Relaxed surfaces of ThSTe (Pnma)

Miller indices refer to the conventional cell with roughly a = 7.8 Å, b = 4.3 Å, c = 9.1 Å. A slab's termination, or an adsorbate's site, needn't be the most stable one. Unless it was free, the lattice is the bulk crystal's, which may come from another functional.

A (210) slab (16 S, 16 Te and 16 Th atoms), relaxed in r2SCAN+rVV10:
48
Lattice="8.9857 0 0 0 11.9021 0 0 0 26.3849" pbc="T T F"
Te 3.051 4.213 8.014
Te 1.442 10.164 8.014
Th 1.224 1.523 8.307
Th 3.269 7.474 8.307
S 3.881 0.881 8.627
S 0.612 6.832 8.627
S 8.392 3.487 8.773
S 5.086 9.438 8.773
Te 7.49 0.176 9.302
Te 5.989 6.127 9.302
Th 5.594 2.844 9.739
Th 7.884 8.795 9.739
Th 0.986 4.917 10.654
Th 3.507 10.868 10.654
Te 1.494 1.601 11.296
Te 2.999 7.552 11.296
S 3.833 4.164 11.578
S 0.66 10.116 11.578
S 5.092 1.011 11.834
S 8.386 6.962 11.834
Te 7.521 3.551 12.287
Te 5.958 9.502 12.287
Th 7.894 0.217 12.599
Th 5.584 6.168 12.599
Th 3.402 2.372 13.786
Th 1.091 8.323 13.786
Te 1.465 4.989 14.098
Te 3.028 10.94 14.098
S 0.599 1.578 14.551
S 3.893 7.529 14.551
S 5.153 4.375 14.807
S 8.326 10.326 14.807
Te 5.987 0.988 15.089
Te 7.492 6.939 15.089
Th 8 3.623 15.731
Th 5.479 9.574 15.731
Th 3.392 5.696 16.646
Th 1.101 11.647 16.646
Te 2.997 2.413 17.083
Te 1.496 8.364 17.083
S 0.594 5.052 17.612
S 3.899 11.003 17.612
S 8.374 1.707 17.758
S 5.105 7.658 17.758
Th 5.717 1.066 18.078
Th 7.761 7.017 18.078
Te 5.935 4.327 18.371
Te 7.544 10.278 18.371
